Relaxed structures from a DFT study of these cases:
- W on Ga's site with added F near the interface of amorphous Al2O3 on amorphous InGaZnO4
- W on Ga's site near the interface of amorphous Al2O3 on amorphous InGaZnO4

They can include metastable forms and reference structures, such as a clean host or a free molecule. Learned potentials proposed many of the starting structures, and made any amorphous part.

A periodic cell (Al52FGa19In20O158WZn20, charge +2), relaxed in r2SCAN:
271
Lattice="11 0 0 0 11 0 0 0 25.6374" pbc="T T T"
O 7.573 9.494 0.206
O 0.279 9.926 0.242
Ga 8.311 3.757 0.303
In 2.578 3.932 0.522
Zn 7.004 0.274 0.727
Zn 3.577 0.525 0.701
O 5.687 7.2 0.662
In 9.405 9.098 1.024
Ga 5.693 5.306 1.054
O 8.979 5.327 1.09
In 3.568 7.506 1.105
O 5.842 3.24 1.163
In 10.954 6.145 1.176
O 1.391 7.73 1.159
O 3.842 5.372 1.359
O 9.086 2.655 1.599
Zn 10.982 2.9 1.643
O 3.097 2.171 1.695
O 3.292 9.877 1.713
O 0.412 0.976 1.754
Zn 1.422 9.649 1.859
O 0.93 4.467 2.184
O 5.795 0.295 2.366
O 8.725 10.659 2.385
Ga 5.706 2.127 2.543
O 9.592 7.564 2.512
O 6.365 5.577 2.842
Zn 8.407 5.839 2.918
Ga 10.296 0.332 3.047
O 4.229 7.71 3.111
Ga 2.797 2.006 3.482
Zn 8.799 2.909 3.475
O 0.307 9.742 3.483
In 4.154 9.883 3.615
O 0.962 6.698 3.712
O 7.089 2.15 3.797
O 4.544 2.703 3.891
Zn 4.892 4.725 3.874
Ga 1.246 4.863 3.992
Ga 10.659 7.981 3.961
In 7.295 10.936 4.061
O 9.361 4.569 4.219
Zn 2.795 7.094 4.252
In 5.979 7.343 4.26
O 2.853 0.43 4.444
O 1.567 3.002 4.364
O 10.029 1.483 4.46
O 5.947 9.416 4.506
O 3.129 5.173 4.565
O 7.881 6.896 4.934
O 2.807 8.809 5.127
Zn 1.425 10.135 5.065
Ga 5.774 2.486 5.422
O 6.136 4.316 5.447
O 8.696 10.033 5.362
Zn 0.105 2.896 5.653
O 10.602 8.123 5.769
O 6.667 0.974 5.937
O 0.797 4.891 5.95
In 8.267 4.998 5.903
O 4.941 6.848 6.055
In 9.64 0.527 6.396
In 2.752 4.048 6.377
O 4.199 2.384 6.547
In 8.593 8.225 6.493
Zn 2.838 0.907 6.747
O 0.638 10.73 6.729
Zn 0.227 6.536 6.766
In 3.708 8.224 6.941
O 9.729 2.599 7.043
O 1.525 2.46 7.156
Zn 5.626 5.376 7.175
O 4.11 10.361 7.181
O 9.312 6.314 7.354
In 6.321 10.818 7.583
O 7.397 4.353 7.697
O 1.624 7.691 7.679
O 7.01 8.824 7.693
Ga 0.698 9.3 7.906
O 3.997 4.507 8.032
O 8.419 0.406 8.124
In 8.02 2.517 8.479
Ga 4.412 2.627 8.484
O 6.06 1.817 8.67
In 0.155 3.011 8.7
O 10.05 9.064 8.752
Zn 8.383 5.536 8.941
O 3.326 1.139 9.035
O 5.922 6.129 9.034
O 4.092 8.32 9.031
Ga 3.83 10.234 9.071
O 1.896 9.867 9.275
In 6.238 8.156 9.504
O 9.349 3.826 9.619
O 5.654 10.365 9.662
O 10.851 1.246 9.818
Zn 2.071 7.776 9.773
Zn 1.633 0.673 9.905
Ga 4.561 5.225 9.887
In 9.324 10.871 9.948
O 1.547 3.824 10.017
O 8.186 7.04 10.221
Ga 9.846 7.875 10.241
O 4.505 3.38 10.273
O 0.331 6.875 10.393
O 3.05 6.173 10.518
Zn 6.046 1.066 10.601
O 8.007 1.429 10.637
Ga 2.905 3.121 11.112
O 9.56 9.337 11.388
In 1.121 5.283 11.498
O 2.279 1.445 11.649
In 9.078 2.919 11.588
O 5.724 8.397 11.637
O 2.724 8.557 11.61
O 5.326 5.75 11.678
Ga 4.093 7.299 11.653
Zn 7.269 6.115 11.768
O 5.191 1.465 12.302
O 10.941 3.287 12.354
O 8.239 4.625 12.426
O 2.786 4.239 12.57
O 10.308 0.582 12.846
Ga 0.843 1.564 12.828
Zn 3.6 0.723 12.996
Ga 10.272 9.713 13.045
F 4.407 9.935 13.097
Zn 4.474 4.828 13.291
O 7.506 7.588 13.263
Ga 2.414 9.169 13.274
O 0.326 5.609 13.427
O 4.338 7.419 13.54
O 0.623 8.477 13.477
W 6.022 8.462 13.544
Ga 6.13 2.079 13.703
O 7.973 2.181 13.702
O 1.976 10.943 13.809
O 6.014 3.885 14.01
Al 0.087 3.983 14.139
Al 7.869 4.144 14.083
O 6.58 10.03 14.267
O 0.972 2.435 14.385
Al 0.584 6.982 14.461
O 9.457 9.928 14.654
In 9.393 1.067 14.91
O 9.469 3.804 14.918
O 7.537 5.605 15.111
O 3.034 9.046 15.07
O 5.404 1.427 15.334
O 2.068 6.635 15.297
O 4.236 5.648 15.381
Al 3.736 7.424 15.388
O 5.786 7.679 15.383
O 10.258 7.205 15.566
Al 2.074 10.399 15.699
O 3.148 3.362 15.789
Al 6.286 10.945 15.791
Al 5.906 5.655 15.902
O 0.748 4.282 15.96
Al 2.522 5.017 16
Al 9.901 8.939 16.039
Al 1.472 2.51 16.102
Al 8.714 6.493 16.126
O 7.899 0.367 16.307
O 2.318 0.991 16.309
O 0.517 9.695 16.342
Al 4.662 2.741 16.421
O 10.592 1.89 16.53
O 8.31 8.226 16.489
Al 9.837 3.571 16.735
O 5.825 4.058 16.808
O 5.568 9.751 16.845
Al 6.631 8.242 17
O 8.143 2.822 17.314
O 8.99 5.15 17.261
O 3.916 7.64 17.29
O 6.693 6.381 17.427
O 2.778 10.131 17.624
Al 7.332 4.329 17.697
O 2.503 5.251 17.77
Al 7.96 1.178 17.878
O 4.357 1.903 17.918
Al 4.225 9.27 17.889
O 1.612 2.608 18.044
Al 1.009 9.597 18.079
Al 2.685 1.049 18.156
Al 2.747 6.86 18.39
O 10.405 3.533 18.52
O 1.404 7.957 18.543
O 10.247 9.121 18.592
O 6.531 0.531 18.675
Al 10.957 1.799 18.671
Al 1.212 4.323 18.67
O 0.961 0.226 18.82
O 9.396 0.831 18.817
O 6.785 8.501 18.767
O 0.177 5.769 18.93
Al 7.25 6.786 19.214
Al 9.518 5.067 19.261
Al 10.738 7.461 19.311
O 7.52 4.752 19.393
O 8.991 6.85 19.374
Al 5.155 1.508 19.492
O 4.576 9.33 19.656
Al 9.512 10.303 19.699
Al 6.413 9.964 19.845
O 3.388 0.877 19.881
O 3.492 6.726 19.973
O 1.945 4.248 20.351
O 5.977 6.389 20.388
O 0.517 1.926 20.452
O 6.019 2.801 20.465
O 8.026 10.189 20.549
Al 1.02 0.207 20.742
Al 6.18 4.62 20.827
Al 4.878 7.761 20.788
O 5.595 0.349 20.9
O 2.103 9.765 20.859
O 9.825 4.703 20.974
O 0.153 7.49 21.032
Al 3.792 10.475 20.978
Al 2.99 5.479 21.11
O 10.492 10.38 21.107
Al 1.347 3.012 21.497
O 6.235 8.787 21.481
O 4.417 4.574 21.667
Al 6.625 1.66 21.844
Al 1.697 8.189 21.806
Al 0.097 5.793 21.854
O 3.639 8.255 22.032
O 1.865 6.292 22.193
Al 7.622 9.624 22.179
O 8.29 2.346 22.261
O 7.22 4.861 22.323
Al 8.899 4.199 22.412
O 2.733 2.454 22.508
O 1.036 0.485 22.553
O 0.502 3.998 22.659
O 3.898 10.941 22.781
Al 4.168 3.373 22.945
Al 10.643 10.256 22.898
O 7.012 0.112 23.035
O 9.097 9.086 23.015
O 5.633 2.402 23.146
O 9.81 5.944 23.111
Al 2.503 0.862 23.335
O 0.805 8.876 23.297
O 5.043 6.446 23.61
Al 6.6 5.771 23.719
Al 4.159 7.914 23.666
Al 9.296 7.465 23.78
Al 5.375 10.837 23.775
Al 8.727 1.728 23.883
O 10.028 0.547 24.201
O 9.349 3.544 24.21
O 7.594 7.178 24.207
Al 0.134 3.951 24.348
O 5.369 9.13 24.262
O 4.069 3.475 24.71
O 2.848 8.064 24.805
O 2.174 0.534 24.993
Al 5.728 2.64 25.032
Al 1.059 8.403 25.032
O 6.711 4.623 25.103
O 7.522 1.968 25.188
O 1.019 5.168 25.234
O 10.289 7.667 25.239
Al 6.56 8.228 25.213
O 5.219 0.815 25.261
O 0.628 2.592 25.362
Al 0.466 0.758 25.515

A periodic cell (Al52FGa19In20O158WZn20, charge +1, net moment 1 μB), relaxed in r2SCAN:
271
Lattice="11 0 0 0 11 0 0 0 25.6374" pbc="T T T"
O 7.56 9.484 0.211
O 0.269 9.92 0.218
Ga 8.289 3.753 0.314
In 2.559 3.947 0.52
O 5.673 7.178 0.624
Zn 6.994 0.266 0.743
Zn 3.558 0.55 0.707
In 9.403 9.1 1.025
Ga 5.681 5.298 1.065
O 8.957 5.336 1.066
In 3.565 7.515 1.099
O 1.387 7.73 1.14
O 5.84 3.243 1.163
In 10.943 6.141 1.166
O 3.828 5.385 1.334
O 9.086 2.67 1.603
O 0.399 0.97 1.741
O 3.103 2.193 1.695
Zn 10.988 2.901 1.661
O 3.3 9.877 1.689
Zn 1.428 9.658 1.831
O 0.943 4.483 2.165
O 5.8 0.311 2.382
O 8.734 10.657 2.384
O 9.629 7.555 2.492
Ga 5.739 2.148 2.565
O 6.386 5.581 2.837
Zn 8.426 5.837 2.92
Ga 10.306 0.331 3.062
O 4.296 7.727 3.092
Ga 2.838 2.048 3.488
Zn 8.849 2.923 3.503
O 0.337 9.748 3.459
In 4.205 9.915 3.572
O 1.026 6.707 3.698
O 7.128 2.172 3.794
O 4.584 2.731 3.916
Zn 4.968 4.754 3.947
Ga 10.704 7.975 3.933
Ga 1.298 4.873 3.987
In 7.337 10.959 4.089
O 9.41 4.601 4.209
Zn 2.856 7.112 4.235
O 1.557 3.015 4.31
In 6.045 7.374 4.277
O 2.897 0.471 4.457
O 10.059 1.499 4.461
O 5.971 9.447 4.525
O 3.184 5.191 4.579
O 7.961 6.944 4.921
O 2.882 8.851 5.076
Zn 1.445 10.122 5.052
O 8.764 10.076 5.371
Ga 5.837 2.528 5.454
O 6.222 4.346 5.491
Zn 0.186 2.917 5.673
O 10.701 8.171 5.731
O 6.734 1.014 5.939
In 8.34 5.053 5.915
O 0.875 4.918 5.958
O 5.034 6.848 6.086
In 9.711 0.559 6.434
In 2.846 4.163 6.463
In 8.702 8.28 6.512
Zn 2.931 0.985 6.571
O 4.279 2.474 6.602
Zn 0.317 6.584 6.731
O 0.72 10.776 6.717
In 3.851 8.335 6.861
O 1.641 2.503 7.147
O 9.811 2.642 7.052
O 4.165 10.487 7.17
Zn 5.722 5.427 7.291
O 9.416 6.372 7.326
O 1.744 7.739 7.599
O 7.03 8.858 7.618
In 6.425 10.887 7.601
O 7.491 4.478 7.759
Ga 0.784 9.344 7.893
O 4.084 4.589 8.14
O 8.502 0.433 8.174
In 8.134 2.615 8.484
Ga 4.497 2.707 8.56
O 6.147 1.887 8.652
In 0.297 3.1 8.7
O 10.115 9.047 8.655
Zn 8.572 5.66 8.97
O 4.187 8.384 8.96
Ga 3.892 10.309 9.037
O 6.046 6.181 9.206
O 3.453 1.22 9.26
O 1.992 9.872 9.274
In 6.329 8.227 9.454
O 9.542 3.992 9.588
Zn 2.273 7.675 9.555
O 5.723 10.396 9.664
O 10.919 1.348 9.817
Zn 1.65 0.67 9.9
O 1.731 3.865 10.024
In 9.401 10.936 10.046
Ga 4.69 5.331 10.113
Ga 10.12 7.968 10.243
O 0.561 6.867 10.344
O 8.395 7.186 10.277
O 4.646 3.473 10.39
O 8.134 1.681 10.514
Zn 6.267 1.123 10.553
O 3.249 6.442 10.71
Ga 3.007 3.038 11.134
O 10.443 9.511 11.255
In 9.262 3.043 11.51
In 1.28 5.307 11.554
O 2.35 1.363 11.721
O 7.972 10.252 11.697
Zn 7.463 6.185 11.819
O 5.873 8.61 11.795
O 3.292 9.278 11.808
O 5.476 5.969 11.905
Ga 4.288 7.498 11.919
Zn 3.833 0.048 12.021
O 5.292 1.164 12.237
O 0.084 3.328 12.331
O 8.205 4.558 12.434
O 2.863 4.217 12.539
O 10.216 0.793 12.863
Ga 0.91 1.538 12.88
W 7.21 9.207 12.877
O 8.048 7.678 13.146
Ga 10.684 9.899 13.051
Zn 4.426 4.929 13.349
Ga 2.385 8.934 13.38
O 0.428 5.533 13.491
O 3.47 7.305 13.531
O 0.657 8.258 13.461
Ga 5.933 1.979 13.72
O 7.774 2.125 13.805
O 1.413 10.671 13.788
O 5.867 3.793 13.981
Al 0.075 3.931 14.128
Al 7.749 4.016 14.053
O 6.408 10.104 14.236
O 1.039 2.458 14.398
O 9.321 9.837 14.357
Al 0.547 6.88 14.548
In 9.277 1.071 14.847
O 9.425 3.742 14.853
O 7.388 5.52 15.063
O 3.052 9.175 15.14
O 5.323 1.376 15.41
O 4.138 5.643 15.389
Al 3.571 7.423 15.391
F 5.645 7.556 15.437
O 10.112 7.136 15.497
O 1.917 6.653 15.599
Al 1.84 10.379 15.618
Al 9.725 8.883 15.809
Al 6.201 10.892 15.823
O 3.071 3.336 15.881
Al 5.799 5.547 15.929
O 0.651 4.23 16.037
Al 1.407 2.459 16.132
Al 2.442 4.982 16.086
Al 8.576 6.422 16.061
O 7.87 0.217 16.294
O 2.208 0.911 16.3
O 8.156 8.192 16.346
O 0.31 9.634 16.312
O 10.52 1.832 16.477
Al 4.57 2.665 16.466
Al 9.807 3.53 16.687
O 5.485 9.66 16.835
O 5.739 3.989 16.852
Al 6.539 8.189 17.022
O 8.895 5.081 17.201
O 8.08 2.724 17.25
O 3.85 7.6 17.3
O 6.625 6.349 17.396
Al 7.29 4.214 17.684
O 2.64 10.074 17.692
Al 7.908 1.088 17.844
O 4.248 1.812 17.95
O 2.475 5.175 17.852
Al 4.109 9.24 17.873
O 1.523 2.535 18.065
Al 0.864 9.534 18.068
Al 2.578 0.949 18.174
Al 2.666 6.822 18.39
O 10.31 3.474 18.509
O 1.302 7.893 18.513
O 6.456 0.472 18.64
Al 10.872 1.756 18.7
Al 1.147 4.26 18.689
O 10.169 9.068 18.687
O 0.842 0.174 18.828
O 9.316 0.795 18.832
O 6.773 8.451 18.766
O 0.109 5.699 18.934
Al 7.195 6.721 19.191
Al 9.456 4.996 19.264
Al 10.665 7.401 19.315
O 7.466 4.675 19.369
O 8.928 6.769 19.354
Al 5.07 1.433 19.507
O 4.531 9.275 19.634
Al 9.455 10.279 19.736
Al 6.358 9.91 19.836
O 3.286 0.797 19.922
O 3.419 6.705 19.98
O 5.912 6.325 20.347
O 1.884 4.203 20.368
O 0.455 1.892 20.467
O 5.957 2.74 20.457
O 7.958 10.174 20.561
Al 0.975 0.168 20.744
Al 6.12 4.563 20.814
Al 4.832 7.71 20.772
O 2.017 9.696 20.849
O 5.536 0.287 20.89
O 9.771 4.651 20.98
O 0.09 7.426 21.035
Al 3.72 10.371 21
Al 2.938 5.438 21.104
O 10.426 10.388 21.143
Al 1.302 2.964 21.514
O 6.202 8.72 21.462
O 4.368 4.529 21.65
Al 6.581 1.607 21.84
Al 1.632 8.144 21.799
Al 0.055 5.741 21.858
O 3.611 8.279 22.01
O 1.831 6.268 22.193
Al 7.568 9.583 22.181
O 8.24 2.315 22.263
O 7.166 4.832 22.304
Al 8.84 4.165 22.415
O 2.698 2.428 22.517
O 1.016 0.451 22.556
O 0.472 3.976 22.661
O 3.859 10.904 22.792
Al 4.135 3.344 22.947
Al 10.603 10.239 22.916
O 6.96 0.078 23.023
O 9.051 9.063 23.019
O 5.596 2.366 23.141
O 9.767 5.912 23.111
Al 2.477 0.839 23.34
O 0.759 8.844 23.288
O 5.006 6.437 23.537
Al 4.14 7.913 23.643
Al 6.558 5.757 23.702
Al 9.27 7.442 23.779
Al 5.337 10.826 23.787
Al 8.702 1.719 23.888
O 9.999 0.537 24.201
O 9.315 3.525 24.2
O 7.562 7.16 24.188
Al 0.098 3.945 24.349
O 5.359 9.113 24.252
O 4.049 3.466 24.707
O 2.834 8.062 24.783
O 2.154 0.541 25.001
Al 5.711 2.636 25.034
Al 1.042 8.389 25.023
O 6.681 4.603 25.079
O 7.5 1.951 25.192
O 0.995 5.17 25.211
O 10.268 7.657 25.231
Al 6.555 8.221 25.206
O 5.198 0.808 25.266
O 0.597 2.59 25.357
Al 0.444 0.759 25.517

A periodic cell (Al52FGa19In20O158WZn20, charge +2), relaxed in HSE06:
271
Lattice="11 0 0 0 11 0 0 0 25.6374" pbc="T T T"
O 7.553 9.461 0.228
O 0.242 9.907 0.22
Ga 8.294 3.743 0.301
In 2.571 3.948 0.509
O 5.666 7.187 0.623
Zn 6.926 0.231 0.693
Zn 3.534 0.563 0.688
In 9.391 9.082 1.023
Ga 5.677 5.307 1.052
O 8.973 5.318 1.061
In 10.944 6.127 1.132
In 3.563 7.508 1.077
O 1.387 7.718 1.129
O 5.83 3.238 1.165
O 3.826 5.389 1.317
O 9.081 2.677 1.612
Zn 10.99 2.892 1.625
O 0.384 0.957 1.729
O 3.066 2.201 1.689
O 3.294 9.9 1.699
Zn 1.425 9.661 1.803
O 0.923 4.482 2.179
O 5.815 0.313 2.378
O 8.758 10.601 2.438
O 9.644 7.538 2.482
Ga 5.776 2.141 2.561
O 6.373 5.596 2.835
Zn 8.426 5.817 2.898
Ga 10.319 0.317 3.063
O 4.291 7.733 3.07
Ga 2.851 2.044 3.481
Zn 8.857 2.9 3.508
O 0.36 9.74 3.456
In 4.205 9.913 3.556
O 1.052 6.704 3.718
O 7.137 2.148 3.813
O 4.601 2.713 3.9
Zn 4.978 4.729 3.94
Ga 10.731 7.968 3.9
Ga 1.332 4.873 3.977
In 7.342 10.945 4.087
O 9.347 4.591 4.231
Zn 2.877 7.111 4.228
O 1.605 3.024 4.339
In 6.024 7.378 4.255
O 2.904 0.466 4.448
O 10.089 1.481 4.473
O 5.972 9.442 4.479
O 3.204 5.188 4.586
O 7.915 6.954 4.929
Zn 1.454 10.106 5.047
O 2.903 8.85 5.074
Ga 5.831 2.508 5.449
O 8.736 10.102 5.42
O 6.208 4.327 5.501
Zn 0.191 2.923 5.673
O 10.668 8.164 5.693
O 6.706 0.99 5.937
In 8.292 5.078 5.907
O 0.888 4.918 5.95
O 5.039 6.875 6.081
In 2.84 4.128 6.435
In 9.727 0.552 6.451
In 8.688 8.275 6.475
Zn 2.954 0.976 6.551
O 4.279 2.454 6.59
Zn 0.31 6.595 6.69
O 0.716 10.751 6.711
In 3.851 8.345 6.853
O 9.831 2.611 7.07
O 1.641 2.5 7.156
O 4.174 10.479 7.161
Zn 5.689 5.419 7.292
O 9.404 6.384 7.294
O 1.737 7.756 7.588
O 7.07 8.868 7.638
In 6.462 10.89 7.609
O 7.506 4.479 7.752
Ga 0.794 9.355 7.92
O 4.061 4.564 8.089
O 8.519 0.445 8.192
In 8.146 2.621 8.488
Ga 4.502 2.714 8.549
O 6.163 1.907 8.656
In 0.304 3.064 8.708
O 10.142 9.066 8.691
Zn 8.611 5.66 8.949
O 4.199 8.394 8.931
Ga 3.915 10.318 9.019
O 6.02 6.184 9.199
O 3.479 1.216 9.261
O 2.022 9.869 9.276
In 6.311 8.216 9.424
Zn 2.277 7.665 9.539
O 9.555 3.974 9.577
O 5.748 10.393 9.63
O 10.954 1.309 9.786
Zn 1.688 0.655 9.931
O 1.695 3.874 10.031
In 9.419 10.953 10.067
Ga 4.711 5.352 10.176
O 8.409 7.172 10.265
Ga 10.122 7.979 10.264
O 4.617 3.498 10.367
O 0.559 6.872 10.356
O 8.16 1.695 10.516
Zn 6.282 1.121 10.552
O 3.266 6.476 10.709
Ga 2.988 3.067 11.126
O 10.409 9.515 11.285
In 9.252 3.07 11.521
In 1.262 5.316 11.564
O 2.348 1.393 11.732
O 5.877 8.611 11.747
O 7.951 10.275 11.69
Zn 7.472 6.204 11.836
O 5.477 5.988 11.911
Ga 4.282 7.522 11.935
O 3.312 9.308 11.856
Zn 3.818 0.09 12.092
O 5.316 1.169 12.242
O 0.066 3.33 12.341
O 8.197 4.567 12.436
O 2.869 4.263 12.506
W 7.184 9.227 12.847
O 10.231 0.791 12.884
Ga 0.91 1.546 12.907
O 8.04 7.726 13.126
Ga 10.693 9.903 13.082
Zn 4.416 4.946 13.384
Ga 2.387 8.936 13.409
O 0.424 5.541 13.488
O 3.481 7.311 13.545
O 0.663 8.261 13.472
Ga 5.95 1.993 13.728
O 7.788 2.14 13.812
O 1.426 10.673 13.805
O 5.874 3.803 13.972
Al 0.075 3.943 14.143
Al 7.754 4.03 14.063
O 6.4 10.102 14.217
O 1.079 2.498 14.391
O 9.34 9.854 14.386
Al 0.543 6.881 14.558
In 9.266 1.066 14.857
O 9.425 3.771 14.857
O 7.388 5.53 15.069
O 3.054 9.171 15.155
O 5.32 1.379 15.4
O 4.143 5.644 15.397
Al 3.569 7.419 15.409
O 10.105 7.136 15.499
F 5.647 7.554 15.454
O 1.918 6.645 15.597
Al 1.849 10.371 15.655
Al 9.73 8.88 15.824
Al 6.191 10.891 15.819
O 3.075 3.343 15.896
Al 5.803 5.549 15.943
O 0.651 4.236 16.04
Al 1.403 2.467 16.135
Al 2.436 4.982 16.103
Al 8.571 6.423 16.08
O 7.851 0.231 16.288
O 2.203 0.92 16.304
O 0.316 9.623 16.325
O 10.514 1.841 16.439
O 8.161 8.194 16.361
Al 4.571 2.666 16.473
Al 9.803 3.529 16.689
O 5.485 9.659 16.834
O 5.747 3.986 16.85
Al 6.54 8.188 17.03
O 8.895 5.078 17.21
O 8.083 2.725 17.258
O 3.842 7.599 17.306
O 6.633 6.347 17.4
Al 7.294 4.213 17.69
O 2.634 10.075 17.677
Al 7.904 1.089 17.844
O 2.464 5.179 17.861
Al 4.106 9.241 17.871
O 4.248 1.809 17.95
O 1.514 2.534 18.066
Al 0.862 9.529 18.08
Al 2.575 0.954 18.175
Al 2.661 6.823 18.401
O 10.311 3.472 18.509
O 1.301 7.892 18.531
O 6.456 0.475 18.645
Al 10.875 1.757 18.715
Al 1.139 4.259 18.695
O 10.17 9.063 18.691
O 0.844 0.172 18.833
O 9.321 0.79 18.816
O 6.754 8.442 18.773
O 0.105 5.697 18.949
Al 7.191 6.714 19.198
Al 9.451 4.998 19.265
Al 10.66 7.398 19.324
O 7.458 4.678 19.373
O 8.924 6.767 19.351
Al 5.069 1.43 19.507
O 4.523 9.28 19.631
Al 9.454 10.279 19.729
Al 6.351 9.91 19.837
O 3.29 0.792 19.913
O 3.425 6.7 19.982
O 1.887 4.199 20.37
O 5.914 6.325 20.361
O 0.46 1.887 20.47
O 5.946 2.743 20.463
O 7.957 10.169 20.549
Al 0.968 0.161 20.747
Al 6.115 4.564 20.823
Al 4.832 7.713 20.767
O 5.535 0.291 20.893
O 2.014 9.696 20.855
O 9.76 4.651 20.981
O 0.08 7.425 21.042
Al 3.714 10.371 20.991
Al 2.936 5.437 21.106
O 10.417 10.386 21.139
Al 1.303 2.964 21.512
O 6.193 8.734 21.458
O 4.362 4.53 21.667
Al 6.577 1.614 21.833
Al 0.048 5.737 21.85
Al 1.625 8.138 21.797
O 3.606 8.27 22.006
O 1.821 6.266 22.185
Al 7.566 9.588 22.169
O 8.23 2.32 22.262
O 7.159 4.827 22.315
Al 8.835 4.167 22.415
O 2.687 2.422 22.526
O 1 0.445 22.555
O 0.464 3.972 22.653
O 3.848 10.902 22.782
Al 4.13 3.33 22.944
Al 10.592 10.23 22.908
O 6.967 0.084 23.019
O 9.042 9.058 23.012
O 5.585 2.348 23.144
O 9.767 5.904 23.112
Al 2.461 0.827 23.332
O 0.749 8.838 23.288
O 5.014 6.458 23.565
Al 4.139 7.929 23.638
Al 6.556 5.758 23.707
Al 9.271 7.438 23.768
Al 5.334 10.839 23.757
Al 8.684 1.709 23.877
O 9.981 0.527 24.194
O 9.309 3.517 24.199
O 7.567 7.155 24.189
O 5.361 9.129 24.244
Al 0.093 3.924 24.335
O 4.051 3.459 24.704
O 2.834 8.075 24.785
O 2.132 0.521 24.99
Al 5.708 2.633 25.031
Al 1.035 8.388 25.016
O 6.68 4.61 25.094
O 7.492 1.952 25.189
O 1 5.128 25.218
O 10.264 7.649 25.227
Al 6.546 8.214 25.187
O 5.189 0.801 25.256
O 0.579 2.569 25.343
Al 0.421 0.744 25.499
